Relaxed point defects in YGe3 (Pm-3m)

Each is one defect in a periodic cell, named by the atoms that it adds and removes. Nearby atoms may have rearranged, and its site needn't be the most stable one. Unless it was free, the lattice is the bulk crystal's, which may come from another functional.

One Y vacancy (Ge36Y11), relaxed in r2SCAN:
47
Lattice="4.3008 8.6016 4.3008 4.3008 4.3008 -8.6016 -8.6016 4.3008 4.3008" pbc="T T T"
Ge 4.302 6.231 -6.669
Ge 2.281 4.301 -6.581
Ge 2.15 2.15 -4.301
Y 0.002 4.301 -4.302
Ge -2.281 6.605 -4.32
Y 0.002 8.626 -4.272
Y 4.338 8.602 -4.338
Ge 6.669 10.973 -4.302
Ge 2.136 6.453 -4.189
Ge -2.372 8.545 -2.372
Ge -4.32 6.605 -2.281
Ge -2.15 4.301 -2.15
Ge 2.142 4.473 -2.161
Ge 4.301 6.451 -2.15
Ge 2.171 8.602 -2.171
Ge 0.146 6.422 -2.142
Ge -0.026 10.774 -2.114
Ge 4.189 10.751 -2.136
Ge 2.161 12.73 -2.142
Ge 2.142 10.781 -0.146
Y -4.302 4.301 0.002
Y -0.011 4.25 -0.011
Ge 2.114 6.43 0.026
Y -4.272 8.626 0.002
Y 0 8.602 0
Y 4.272 8.577 -0.002
Ge -2.114 10.774 -0.026
Y 0.011 12.953 0.011
Ge -2.142 6.422 0.146
Ge -2.161 4.473 2.142
Ge 0.026 6.43 2.114
Ge -4.189 6.453 2.136
Ge -0.146 10.781 2.142
Ge -4.301 2.15 2.15
Ge 2.15 4.301 2.15
Ge -2.171 8.602 2.171
Ge -2.142 12.73 2.161
Ge -6.581 4.301 2.281
Ge 4.32 10.598 2.281
Ge 2.372 8.658 2.372
Ge -2.136 10.751 4.189
Ge -6.669 6.231 4.302
Ge -2.15 6.451 4.301
Y -4.338 8.602 4.338
Y -0.002 8.577 4.272
Ge 2.281 10.598 4.32
Ge -4.302 10.973 6.669

One Ge vacancy (Ge35Y12), relaxed in r2SCAN:
47
Lattice="4.3008 8.6016 4.3008 4.3008 4.3008 -8.6016 -8.6016 4.3008 4.3008" pbc="T T T"
Ge 2.237 4.908 -6.445
Ge 0.022 6.419 -6.399
Y 0 8.602 -4.301
Y 4.315 8.662 -4.31
Ge 6.451 10.752 -4.301
Ge -2.17 6.417 -4.205
Ge 2.149 6.438 -4.18
Ge 2.15 4.301 -2.15
Ge -2.2 4.445 -2.151
Ge -0.208 6.473 -2.155
Ge 4.238 6.497 -2.179
Ge -2.298 9.313 -2.163
Ge -0.022 10.784 -2.203
Ge 4.457 10.759 -2.153
Ge -2.237 12.295 -2.157
Ge 2.15 12.902 -2.15
Ge 0.063 2.105 -2.122
Ge -4.204 6.418 -2.149
Ge 2.215 8.634 -2.129
Y -0.008 8.645 -0.071
Y 0.006 4.346 -0.015
Ge -6.429 6.42 0.032
Ge -2.15 6.451 0
Ge 2.128 6.482 -0.032
Y -4.307 8.556 0.015
Y 4.301 8.602 0
Ge 2.152 10.736 0.024
Y 4.301 12.83 0.01
Y -0.011 12.861 -0.034
Y -0.014 17.143 0.009
Y -4.293 4.258 0.071
Ge -2.214 10.764 0.101
Ge -0.097 6.484 2.149
Ge 2.084 8.389 2.122
Ge -2.002 3.589 2.163
Ge -4.093 6.429 2.155
Ge -2.101 8.457 2.151
Ge 0 10.752 2.15
Ge -2.084 13.116 2.179
Ge -6.45 6.465 4.18
Ge -2.131 6.485 4.205
Ge 2.214 10.74 4.2
Y 0.011 8.643 4.334
Y -4.301 8.674 4.29
Ge -2.152 10.768 4.277
Ge -2.215 12.87 6.43
Ge -4.457 10.745 6.453
